Relaxed point defects in Zr5Ti7O24 (Pc)

Each is one defect in a periodic cell, named by the atoms that it adds and removes. Nearby atoms may have rearranged, and its site needn't be the most stable one. Unless it was free, the lattice is the bulk crystal's, which may come from another functional.

One interstitial Ag atom (AgO96Ti28Zr20, charge -1), loosely relaxed in r2SCAN:
145
Lattice="-10.7032 0 0.0163 -5.3497 0 -10.0206 0 -14.3918 0" pbc="T T T"
Zr -10.679 -13.243 -9.977
Zr -15.944 -13.281 -9.884
O -12.42 -7.349 -9.835
O -7.078 -7.313 -9.811
O -15.113 -7.055 -9.837
O -9.762 -7.034 -9.807
O -12.286 -2.591 -9.464
O -14.918 -11.621 -9.368
O -6.876 -2.464 -9.43
O -9.491 -11.78 -9.349
O -14.1 -4.885 -9.254
O -11.385 -9.51 -9.208
O -6.063 -9.494 -9.224
O -8.718 -4.838 -9.216
O -12.168 -11.97 -8.964
O -14.875 -2.332 -9
O -9.469 -2.327 -8.965
O -6.778 -11.985 -8.937
O -14.187 -14.029 -8.816
O -5.946 -4.771 -8.767
O -13.98 -9.47 -8.712
O -8.628 -9.529 -8.743
O -11.315 -4.807 -8.711
O -8.524 -0.028 -8.483
O -5.922 -14.297 -8.242
O -11.076 -14.156 -8.178
Ti -7.389 -8.317 -8.162
Ti -4.75 -6.065 -8.198
Ti -12.69 -8.303 -8.141
Ti -10.03 -6.015 -8.141
Zr -10.315 -10.701 -7.782
Zr -4.993 -10.644 -7.777
Zr -13.083 -3.831 -7.833
Zr -7.6 -3.593 -7.829
Ag -12.64 -1.205 -7.691
Ti -7.428 -13.161 -7.575
Ti -12.866 -13.068 -7.535
Ti -4.665 -1.178 -7.539
Ti -9.855 -1.158 -7.44
O -5.722 -7.366 -7.317
O -11.047 -7.331 -7.298
O -13.739 -7.005 -7.337
O -8.391 -6.996 -7.308
O -8.649 -11.887 -6.886
O -14.038 -11.83 -6.862
O -5.942 -2.463 -6.89
O -4.128 -4.944 -6.753
O -11.099 -2.473 -6.808
O -12.141 -9.48 -6.686
O -6.795 -9.502 -6.709
O -9.434 -4.82 -6.703
O -8.522 -2.235 -6.54
O -11.409 -11.895 -6.429
O -6.024 -11.923 -6.43
O -6.848 -4.795 -6.255
O -3.495 -2.619 -6.313
O -9.529 -9.572 -6.213
O -4.178 -9.547 -6.193
O -12.231 -4.819 -6.222
O -7.08 -14.01 -5.914
O -4.439 -0.111 -5.885
O -12.475 -13.905 -5.758
O -9.734 -0.105 -5.819
Ti -10.79 -8.349 -5.629
Ti -5.459 -8.347 -5.629
Ti -13.485 -6.071 -5.633
Ti -8.085 -6.022 -5.647
Zr -13.176 -10.761 -5.283
Zr -7.848 -10.797 -5.322
Zr -5.163 -3.634 -5.343
Zr -10.527 -3.706 -5.235
Ti -10.816 -13.162 -5.037
Ti -5.449 -13.155 -5.044
Zr -2.739 -1.134 -4.98
Zr -7.915 -1.09 -4.892
O -12.447 -7.371 -4.799
O -7.095 -7.366 -4.807
O -4.405 -7.056 -4.813
O -9.757 -7.034 -4.815
O -9.56 -11.916 -4.37
O -4.198 -11.94 -4.369
O -12.17 -2.569 -4.349
O -6.791 -2.625 -4.334
O -11.378 -9.527 -4.187
O -6.027 -9.548 -4.195
O -8.733 -4.865 -4.21
O -3.368 -4.891 -4.215
O -9.453 -2.374 -3.996
O -12.13 -11.978 -3.867
O -6.809 -12.048 -3.929
O -4.111 -2.411 -3.868
O -8.611 -9.639 -3.724
O -3.265 -9.632 -3.714
O -11.328 -4.871 -3.707
O -5.965 -4.884 -3.73
O -5.915 -0.01 -3.503
O -11.226 -14.313 -3.441
O -8.546 -0.076 -3.237
O -3.187 -0.089 -3.248
Ti -7.384 -8.404 -3.148
Ti -2.046 -8.365 -3.143
Ti -10.061 -6.089 -3.138
Ti -4.714 -6.053 -3.141
Zr -10.362 -10.814 -2.806
Zr -4.979 -10.786 -2.809
Zr -7.623 -3.715 -2.779
Zr -2.323 -3.664 -2.811
Ti -10.187 -1.237 -2.615
Ti -7.436 -13.178 -2.455
Ti -2.045 -13.195 -2.456
Ti -4.803 -1.223 -2.532
O -11.094 -7.381 -2.307
O -5.722 -7.397 -2.31
O -8.404 -7.061 -2.322
O -3.05 -7.055 -2.289
O -11.331 -2.525 -1.905
O -5.959 -2.516 -1.866
O -8.653 -11.969 -1.789
O -3.288 -11.971 -1.818
O -6.795 -9.541 -1.687
O -1.46 -9.53 -1.694
O -9.469 -4.904 -1.712
O -4.131 -4.884 -1.696
O -6.016 -12.06 -1.507
O -8.717 -2.461 -1.493
O -11.37 -12.048 -1.443
O -3.347 -2.429 -1.437
O -9.563 -9.59 -1.248
O -4.201 -9.625 -1.232
O -6.861 -4.847 -1.209
O -1.529 -4.8 -1.222
O -9.809 -0.366 -1.002
O -7.073 -14.299 -0.877
O -1.729 -14.268 -0.854
O -4.394 -0.321 -0.908
Ti -8.12 -6.089 -0.669
Ti -10.797 -8.371 -0.645
Ti -5.413 -8.357 -0.647
Ti -2.778 -6.029 -0.636
Zr -2.486 -10.745 -0.272
Zr -10.529 -3.626 -0.337
Zr -5.182 -3.614 -0.275
Zr -7.887 -10.685 -0.236
Ti -8.218 -1.206 -0.119
Ti -2.747 -1.228 -0.061

One interstitial Ag atom (AgO96Ti28Zr20, atomic moments summing to 0.9 μB), loosely relaxed in r2SCAN:
145
Lattice="-10.7032 0 0.0163 -5.3497 0 -10.0206 0 -14.3918 0" pbc="T T T"
Zr -10.713 -13.276 -10.002
Zr -16.024 -13.247 -9.99
O -9.845 -6.839 -9.972
O -7.073 -7.357 -9.88
O -12.425 -7.365 -9.817
O -15.089 -7 -9.829
O -12.257 -2.415 -9.392
O -6.9 -2.443 -9.391
O -14.817 -11.817 -9.319
O -9.52 -11.828 -9.341
O -11.457 -9.614 -9.257
O -14.041 -4.837 -9.224
O -8.713 -4.778 -9.227
O -5.76 -9.414 -9.137
O -14.855 -2.351 -8.956
O -9.534 -2.302 -8.988
O -12.15 -12.029 -8.873
O -6.761 -12.005 -8.946
O -8.196 -9.741 -8.774
O -11.321 -4.657 -8.755
O -13.945 -9.572 -8.702
O -5.929 -4.76 -8.736
O -13.91 -0.062 -8.467
O -8.544 -0.043 -8.48
Ag -9.692 -8.429 -8.366
O -11.203 -14.283 -8.264
O -5.849 -14.296 -8.308
Ti -7.089 -8.297 -8.17
Ti -4.664 -5.989 -8.175
Ti -10.078 -5.821 -8.15
Ti -12.746 -8.347 -8.141
Zr -4.93 -10.74 -7.758
Zr -13.026 -3.592 -7.824
Zr -7.633 -3.61 -7.806
Zr -10.413 -10.934 -7.711
Ti -7.461 -13.193 -7.591
Ti -12.852 -13.229 -7.532
Ti -10.112 -1.209 -7.483
Ti -4.764 -1.198 -7.504
O -8.258 -6.884 -7.364
O -5.619 -7.328 -7.27
O -13.734 -7.003 -7.316
O -11.107 -7.205 -7.238
O -8.682 -11.972 -6.87
O -14 -11.925 -6.843
O -11.329 -2.42 -6.82
O -5.97 -2.422 -6.843
O -12.129 -9.517 -6.704
O -9.447 -4.778 -6.707
O -4.084 -4.838 -6.732
O -6.746 -9.487 -6.64
O -14.073 -2.342 -6.502
O -8.682 -2.3 -6.539
O -6.056 -11.956 -6.435
O -11.443 -11.994 -6.345
O -12.214 -4.764 -6.253
O -9.567 -9.7 -6.188
O -4.142 -9.601 -6.188
O -6.846 -4.753 -6.233
O -7.071 -14.081 -5.956
O -12.422 -14.117 -5.916
O -9.789 -0.132 -5.854
O -4.432 -0.109 -5.898
Ti -8.07 -6.055 -5.676
Ti -13.423 -6.039 -5.653
Ti -10.827 -8.354 -5.607
Ti -5.404 -8.375 -5.596
Zr -7.857 -10.785 -5.356
Zr -13.19 -10.792 -5.279
Zr -5.179 -3.681 -5.288
Zr -10.553 -3.677 -5.244
Ti -10.803 -13.233 -4.966
Ti -5.462 -13.174 -5.049
Zr -2.672 -1.172 -4.979
Zr -8.002 -1.133 -4.97
O -12.434 -7.384 -4.783
O -7.057 -7.359 -4.82
O -9.707 -7.071 -4.835
O -4.363 -7.042 -4.818
O -4.242 -11.942 -4.379
O -9.592 -11.981 -4.341
O -12.186 -2.619 -4.314
O -6.835 -2.612 -4.345
O -11.405 -9.579 -4.185
O -6.015 -9.545 -4.178
O -8.736 -4.87 -4.222
O -3.367 -4.86 -4.247
O -12.197 -12.081 -3.894
O -6.839 -12.049 -3.929
O -9.483 -2.397 -3.941
O -4.154 -2.391 -3.948
O -8.622 -9.654 -3.738
O -3.263 -9.66 -3.685
O -11.317 -4.89 -3.725
O -5.956 -4.864 -3.736
O -5.915 -14.36 -3.477
O -11.267 -14.379 -3.42
O -8.572 -0.094 -3.272
O -3.225 -0.107 -3.295
Ti -7.412 -8.373 -3.185
Ti -10.032 -6.088 -3.161
Ti -4.679 -6.06 -3.166
Ti -2.041 -8.382 -3.125
Zr -10.346 -10.781 -2.799
Zr -5.022 -10.792 -2.799
Zr -7.657 -3.712 -2.798
Zr -2.309 -3.722 -2.762
Ti -4.823 -1.215 -2.576
Ti -2.116 -13.252 -2.493
Ti -7.484 -13.191 -2.486
Ti -10.15 -1.256 -2.537
O -5.737 -7.379 -2.384
O -11.056 -7.405 -2.342
O -8.389 -7.05 -2.3
O -3.036 -7.032 -2.32
O -11.328 -2.507 -1.863
O -5.991 -2.486 -1.889
O -3.404 -12.055 -1.847
O -8.727 -12.008 -1.802
O -4.082 -4.834 -1.762
O -6.819 -9.522 -1.722
O -1.425 -9.531 -1.66
O -9.452 -4.895 -1.709
O -8.711 -2.445 -1.451
O -11.472 -12.011 -1.446
O -6.13 -12.002 -1.441
O -3.362 -2.431 -1.447
O -9.522 -9.63 -1.237
O -4.22 -9.627 -1.215
O -6.843 -4.812 -1.215
O -1.495 -4.795 -1.201
O -7.132 -14.272 -0.882
O -1.769 -14.272 -0.877
O -9.777 -0.345 -0.92
O -4.42 -0.329 -0.946
Ti -5.506 -8.356 -0.743
Ti -10.739 -8.349 -0.644
Ti -8.102 -6.049 -0.637
Ti -2.791 -6.048 -0.632
Zr -2.488 -10.862 -0.377
Zr -5.152 -3.585 -0.364
Zr -7.844 -10.75 -0.259
Zr -10.522 -3.644 -0.315
Ti -8.144 -1.237 -0.044
Ti -2.788 -1.236 -0.035

One interstitial Ag atom (AgO96Ti28Zr20, charge +2, atomic moments summing to 0.9 μB), loosely relaxed in r2SCAN:
145
Lattice="-10.7032 0 0.0163 -5.3497 0 -10.0206 0 -14.3918 0" pbc="T T T"
O -12.438 -7.359 -9.818
O -7.082 -7.333 -9.808
O -15.129 -7.05 -9.804
O -9.768 -7.022 -9.801
O -12.309 -2.597 -9.485
O -6.875 -2.47 -9.417
O -14.818 -11.799 -9.288
O -9.467 -11.799 -9.336
O -14.131 -4.872 -9.272
O -11.39 -9.495 -9.193
O -6.054 -9.504 -9.216
O -8.728 -4.83 -9.223
O -12.112 -11.936 -8.955
O -14.862 -2.281 -9.038
O -9.473 -2.302 -9.023
O -6.753 -11.971 -8.947
O -13.989 -9.515 -8.726
O -8.631 -9.528 -8.739
O -11.311 -4.806 -8.714
O -5.953 -4.774 -8.74
O -13.822 -14.339 -8.475
O -8.403 -0.035 -8.51
O -5.777 -14.278 -8.325
O -10.99 -14.186 -8.243
Ti -7.384 -8.326 -8.15
Ti -4.741 -6.06 -8.166
Ti -12.722 -8.327 -8.133
Ti -10.03 -6.029 -8.125
Zr -13.061 -3.88 -7.868
Zr -10.292 -10.694 -7.803
Zr -4.986 -10.67 -7.788
Zr -7.596 -3.65 -7.831
Ti -7.392 -13.119 -7.558
Ag -12.376 -1.212 -7.616
Ti -12.816 -12.929 -7.527
Ti -4.749 -1.191 -7.513
Ti -9.688 -1.128 -7.479
O -11.066 -7.335 -7.297
O -5.734 -7.349 -7.301
O -13.75 -6.975 -7.327
O -8.403 -6.999 -7.306
O -8.605 -11.89 -6.879
O -13.999 -11.787 -6.83
O -4.083 -4.83 -6.757
O -10.947 -2.454 -6.802
O -5.807 -2.499 -6.84
O -12.155 -9.485 -6.681
O -6.791 -9.516 -6.713
O -9.408 -4.796 -6.717
O -13.864 -2.306 -6.588
O -8.357 -2.157 -6.608
O -5.983 -11.967 -6.452
O -11.356 -11.928 -6.458
O -9.533 -9.577 -6.205
O -4.194 -9.543 -6.199
O -12.211 -4.812 -6.226
O -6.839 -4.811 -6.235
O -7.007 -14.078 -5.97
O -12.468 -13.94 -5.877
O -4.383 -0.131 -5.889
O -9.69 -0.065 -5.842
Ti -10.795 -8.349 -5.643
Ti -5.47 -8.349 -5.631
Ti -13.467 -6.062 -5.626
Ti -8.098 -6.037 -5.643
Zr -7.846 -10.774 -5.3
Zr -13.198 -10.695 -5.23
Zr -10.539 -3.735 -5.211
Zr -5.186 -3.745 -5.231
Ti -10.795 -13.175 -5.055
Ti -5.425 -13.193 -5.048
O -12.452 -7.362 -4.791
O -7.108 -7.375 -4.799
O -9.766 -7.038 -4.812
O -4.41 -7.044 -4.815
Zr -7.882 -1.071 -4.843
Zr -2.646 -1.056 -4.844
O -9.589 -11.925 -4.371
O -4.231 -11.926 -4.364
O -12.203 -2.629 -4.358
O -6.828 -2.681 -4.335
O -6.072 -9.566 -4.211
O -11.423 -9.538 -4.201
O -8.767 -4.866 -4.218
O -3.418 -4.864 -4.235
O -4.143 -2.354 -4.001
O -9.494 -2.324 -4.047
O -6.837 -12.083 -3.95
O -12.16 -12.009 -3.897
O -8.646 -9.639 -3.707
O -3.305 -9.6 -3.692
O -11.356 -4.907 -3.69
O -5.989 -4.932 -3.709
O -6.01 -0.079 -3.545
O -11.364 -0.029 -3.54
O -8.635 -0.028 -3.244
O -3.303 -0.01 -3.249
Ti -7.404 -8.399 -3.143
Ti -2.045 -8.351 -3.128
Ti -10.066 -6.104 -3.128
Ti -4.701 -6.116 -3.116
Zr -10.378 -10.777 -2.824
Zr -5.016 -10.765 -2.805
Zr -7.624 -3.789 -2.779
Zr -2.306 -3.731 -2.8
Ti -10.207 -1.233 -2.628
Ti -4.839 -1.248 -2.561
Ti -7.483 -13.169 -2.467
Ti -2.12 -13.153 -2.476
O -11.097 -7.397 -2.298
O -5.736 -7.412 -2.306
O -8.419 -7.068 -2.307
O -3.056 -7.039 -2.289
O -5.94 -2.558 -1.882
O -11.301 -2.533 -1.9
O -8.723 -11.989 -1.783
O -3.364 -11.975 -1.802
O -6.807 -9.538 -1.689
O -1.47 -9.519 -1.694
O -9.458 -4.895 -1.719
O -4.11 -4.882 -1.709
O -8.682 -2.436 -1.566
O -11.447 -11.997 -1.458
O -6.093 -12.026 -1.498
O -3.306 -2.41 -1.524
O -9.578 -9.621 -1.223
O -4.218 -9.622 -1.217
O -6.853 -4.873 -1.188
O -1.511 -4.816 -1.197
O -9.783 -0.356 -0.96
O -7.101 -14.291 -0.885
O -1.741 -14.262 -0.923
O -4.418 -0.349 -0.934
Ti -8.132 -6.105 -0.656
Ti -10.799 -8.369 -0.628
Ti -5.424 -8.356 -0.62
Ti -2.774 -6.038 -0.614
Zr -7.889 -10.698 -0.272
Zr -2.505 -10.731 -0.273
Zr -5.165 -3.652 -0.281
Zr -10.536 -3.643 -0.31
Ti -8.173 -1.295 -0.194
Ti -2.736 -1.253 -0.116
Zr -10.652 -13.229 0.001
Zr -5.311 -13.231 -0.021

One interstitial Cl atom (ClO96Ti28Zr20, charge -1), loosely relaxed in r2SCAN:
145
Lattice="-10.7032 0 0.0163 -5.3497 0 -10.0206 0 -14.3918 0" pbc="T T T"
O -12.383 -7.268 -9.842
O -7.033 -7.335 -9.836
O -15.074 -7.014 -9.839
O -9.718 -6.974 -9.848
O -9.441 -11.842 -9.374
O -6.853 -2.451 -9.427
O -12.211 -2.406 -9.416
O -14.807 -11.777 -9.345
O -5.979 -9.497 -9.237
O -11.333 -9.44 -9.244
O -8.593 -4.886 -9.186
O -14.011 -4.834 -9.218
O -6.77 -11.952 -9.062
O -14.817 -2.359 -8.958
O -12.082 -11.945 -8.923
O -9.398 -2.445 -8.883
O -13.936 -9.49 -8.764
O -11.223 -4.687 -8.781
O -5.887 -4.738 -8.777
O -8.57 -9.535 -8.747
O -8.536 -0.089 -8.496
O -5.855 -14.257 -8.393
O -13.884 -0.063 -8.416
O -11.168 -14.24 -8.288
Ti -12.698 -8.282 -8.209
Ti -7.324 -8.301 -8.158
Ti -4.686 -5.988 -8.184
Ti -10.027 -5.943 -8.189
Zr -10.306 -10.714 -7.867
Ti -7.556 -13.077 -7.776
Zr -4.908 -10.681 -7.788
Zr -12.993 -3.567 -7.847
Zr -7.66 -3.551 -7.843
Ti -12.782 -13.151 -7.587
Ti -4.786 -1.174 -7.597
Ti -10.093 -1.162 -7.528
O -11.028 -7.275 -7.338
O -5.664 -7.342 -7.324
O -13.706 -6.978 -7.337
O -8.361 -7.017 -7.325
O -8.653 -11.867 -6.927
O -13.901 -11.802 -6.933
O -11.355 -2.378 -6.873
O -5.999 -2.393 -6.872
O -12.061 -9.444 -6.779
O -6.722 -9.504 -6.718
O -9.462 -4.864 -6.695
O -4.113 -4.864 -6.718
O -6.067 -11.998 -6.583
O -14.098 -2.371 -6.512
O -8.763 -2.377 -6.46
O -11.345 -11.903 -6.438
O -9.498 -9.568 -6.266
O -6.855 -4.782 -6.299
O -12.21 -4.735 -6.281
O -7.268 -14.153 -6.207
O -4.111 -9.556 -6.226
O -4.447 -0.113 -6.013
O -12.466 -14.004 -5.898
O -9.827 -0.138 -5.863
Ti -10.709 -8.291 -5.71
Ti -13.422 -6.007 -5.678
Ti -8.063 -6.002 -5.68
Ti -5.391 -8.326 -5.647
Zr -7.821 -10.768 -5.365
Zr -13.005 -10.635 -5.404
Ti -5.813 -13.457 -5.312
Zr -10.52 -3.595 -5.34
Zr -5.178 -3.618 -5.307
Ti -10.803 -13.159 -5.052
Zr -2.724 -1.136 -5.018
Zr -8.022 -1.164 -4.914
O -7.031 -7.351 -4.849
O -12.387 -7.326 -4.846
O -9.687 -7.056 -4.809
O -4.343 -7.042 -4.83
Cl -4.12 -12.143 -4.391
O -9.543 -11.928 -4.439
O -6.934 -2.77 -4.436
O -12.195 -2.559 -4.364
O -11.327 -9.5 -4.265
O -5.987 -9.557 -4.203
O -8.69 -4.884 -4.216
O -3.332 -4.835 -4.237
O -6.886 -12.173 -4.08
O -4.21 -2.31 -3.994
O -6.206 -0.368 -4.023
O -12.089 -11.959 -3.932
O -9.503 -2.378 -3.922
O -8.568 -9.629 -3.764
O -11.271 -4.821 -3.77
O -3.198 -9.611 -3.75
O -5.911 -4.865 -3.745
O -11.244 -14.285 -3.428
Ti -7.383 -8.312 -3.196
Ti -1.993 -8.332 -3.191
Ti -10.038 -6.038 -3.182
Ti -4.64 -6.023 -3.159
O -8.588 -0.09 -3.207
O -3.167 -0.138 -3.22
Zr -10.295 -10.789 -2.876
Zr -7.653 -3.693 -2.786
Zr -2.281 -3.665 -2.804
Zr -5.032 -10.562 -2.631
Ti -10.171 -1.181 -2.56
Ti -7.322 -13.245 -2.537
Ti -2.092 -13.13 -2.515
Ti -4.825 -1.067 -2.519
O -5.683 -7.335 -2.354
O -11.03 -7.36 -2.324
O -8.362 -7.015 -2.32
O -2.987 -7.015 -2.327
O -5.433 -13.644 -2.221
O -6.011 -2.434 -1.951
O -8.669 -11.988 -1.876
O -11.342 -2.482 -1.897
O -3.312 -11.882 -1.816
O -1.409 -9.484 -1.727
O -6.78 -9.387 -1.712
O -9.448 -4.873 -1.714
O -4.081 -4.853 -1.694
O -11.403 -11.99 -1.521
O -3.353 -2.42 -1.497
O -8.718 -2.441 -1.436
O -6.206 -11.681 -1.347
O -9.521 -9.611 -1.277
O -4.152 -9.483 -1.208
O -6.83 -4.779 -1.214
O -1.469 -4.794 -1.249
O -1.816 -14.193 -0.901
O -9.845 -0.396 -0.874
O -7.293 -14.146 -0.73
Ti -10.729 -8.349 -0.66
Ti -8.113 -5.988 -0.652
Ti -5.452 -8.217 -0.636
Ti -2.717 -6.024 -0.638
O -4.508 -0.631 -0.618
Zr -5.152 -3.481 -0.375
Zr -7.855 -10.747 -0.348
Zr -2.464 -10.657 -0.313
Zr -10.508 -3.583 -0.345
Zr -5.377 -13.224 -0.135
Ti -2.752 -1.212 -0.064
Zr -10.651 -13.192 -0.04
Ti -8.153 -1.208 -0.033

One interstitial Cl atom (ClO96Ti28Zr20, charge +1), loosely relaxed in r2SCAN:
145
Lattice="-10.7032 0 0.0163 -5.3497 0 -10.0206 0 -14.3918 0" pbc="T T T"
Zr -10.669 -13.223 -9.995
O -12.411 -7.316 -9.839
O -7.061 -7.326 -9.83
O -15.103 -7.034 -9.825
O -9.749 -7.008 -9.833
O -9.437 -11.788 -9.372
O -14.918 -11.648 -9.426
O -12.252 -2.526 -9.426
O -6.948 -2.471 -9.4
O -6.015 -9.509 -9.225
O -11.34 -9.432 -9.229
O -14.075 -4.862 -9.224
O -8.73 -4.82 -9.243
O -6.832 -12.026 -8.984
O -14.905 -2.415 -9.003
O -9.547 -2.309 -8.968
O -11.97 -11.813 -8.86
Cl -14.188 -13.336 -8.842
O -8.598 -9.52 -8.763
O -5.971 -4.786 -8.751
O -13.926 -9.513 -8.732
O -11.305 -4.767 -8.737
O -8.581 -0.032 -8.475
O -5.936 -0.01 -8.371
O -11.196 -14.205 -8.252
O -13.69 -0.514 -8.254
Ti -12.687 -8.293 -8.155
Ti -7.352 -8.303 -8.169
Ti -10.068 -6.006 -8.169
Ti -4.719 -6.026 -8.178
Zr -10.248 -10.645 -7.852
Zr -13.045 -3.644 -7.843
Zr -7.701 -3.633 -7.817
Zr -4.95 -10.608 -7.737
Ti -7.476 -13.169 -7.567
Ti -4.861 -1.286 -7.559
Ti -10.124 -1.169 -7.489
Ti -12.484 -12.939 -7.305
O -11.051 -7.315 -7.296
O -5.714 -7.349 -7.317
O -13.732 -6.996 -7.329
O -8.39 -6.994 -7.343
O -8.59 -11.862 -6.882
O -13.852 -11.76 -6.802
O -6.065 -2.46 -6.842
O -11.41 -2.348 -6.843
O -12.094 -9.481 -6.708
O -6.743 -9.523 -6.736
O -4.144 -4.906 -6.72
O -9.471 -4.837 -6.727
O -5.937 -11.991 -6.514
O -3.493 -2.481 -6.493
O -8.777 -2.35 -6.5
O -11.22 -11.921 -6.386
O -6.888 -4.79 -6.254
O -12.241 -4.748 -6.255
O -9.488 -9.548 -6.214
O -4.15 -9.508 -6.197
O -4.447 -0.13 -5.98
O -7.069 -14.054 -5.939
O -9.764 -0.1 -5.867
O -12.353 -14.024 -5.783
Ti -10.764 -8.34 -5.651
Ti -13.449 -6.033 -5.66
Ti -8.123 -6.032 -5.67
Ti -5.453 -8.302 -5.631
Zr -7.819 -10.743 -5.306
Zr -5.18 -3.678 -5.305
Zr -10.551 -3.618 -5.306
Zr -13.161 -10.637 -5.239
Ti -5.411 -13.171 -5.072
Zr -13.425 -1.179 -5.089
Zr -7.998 -1.138 -4.981
Ti -10.719 -13.211 -4.897
O -7.09 -7.355 -4.827
O -12.433 -7.348 -4.803
O -9.744 -7.033 -4.814
O -4.385 -7.034 -4.821
O -4.214 -11.922 -4.384
O -6.817 -2.607 -4.352
O -9.53 -11.916 -4.332
O -12.181 -2.546 -4.339
O -11.386 -9.529 -4.205
O -6.049 -9.542 -4.232
O -8.73 -4.861 -4.23
O -3.365 -4.862 -4.232
O -12.164 -12.018 -3.952
O -6.803 -12.047 -3.954
O -9.486 -2.377 -3.955
O -4.123 -2.403 -3.941
O -11.308 -4.824 -3.751
O -8.62 -9.61 -3.723
O -3.287 -9.578 -3.687
O -5.955 -4.868 -3.744
O -5.87 -14.347 -3.481
O -3.189 -0.102 -3.374
O -11.173 -14.257 -3.328
O -8.532 -0.091 -3.277
Ti -7.393 -8.341 -3.158
Ti -4.686 -6.053 -3.153
Ti -10.067 -6.04 -3.16
Ti -2.023 -8.315 -3.142
Zr -5.009 -10.767 -2.827
Zr -10.331 -10.729 -2.802
Zr -7.633 -3.726 -2.822
Zr -2.316 -3.652 -2.815
Ti -2.177 -13.167 -2.591
Ti -4.813 -1.221 -2.568
Ti -7.447 -13.188 -2.483
Ti -10.154 -1.246 -2.533
O -11.075 -7.357 -2.31
O -5.723 -7.373 -2.344
O -8.393 -7.031 -2.317
O -3.052 -7.034 -2.294
O -3.369 -11.963 -1.855
O -11.336 -2.506 -1.873
O -5.98 -2.49 -1.884
O -8.665 -11.971 -1.803
O -6.782 -9.511 -1.713
O -1.428 -9.488 -1.708
O -9.474 -4.89 -1.709
O -4.117 -4.876 -1.717
O -11.492 -11.952 -1.506
O -6.09 -12.001 -1.456
O -8.701 -2.469 -1.501
O -3.372 -2.431 -1.445
O -9.523 -9.585 -1.24
O -4.202 -9.612 -1.241
O -6.858 -4.811 -1.22
O -1.526 -4.804 -1.243
O -1.837 -14.266 -0.952
O -4.419 -0.304 -0.952
O -7.105 -14.302 -0.875
O -9.795 -0.392 -0.887
Ti -5.398 -8.321 -0.669
Ti -10.768 -8.349 -0.639
Ti -8.119 -6.047 -0.642
Ti -2.766 -6.031 -0.635
Zr -7.795 -10.672 -0.297
Zr -2.494 -10.723 -0.32
Zr -10.559 -3.672 -0.324
Zr -5.174 -3.631 -0.329
Zr -0.215 -13.285 -0.117
Ti -8.098 -1.339 -0.134
Ti -2.816 -1.241 -0.03
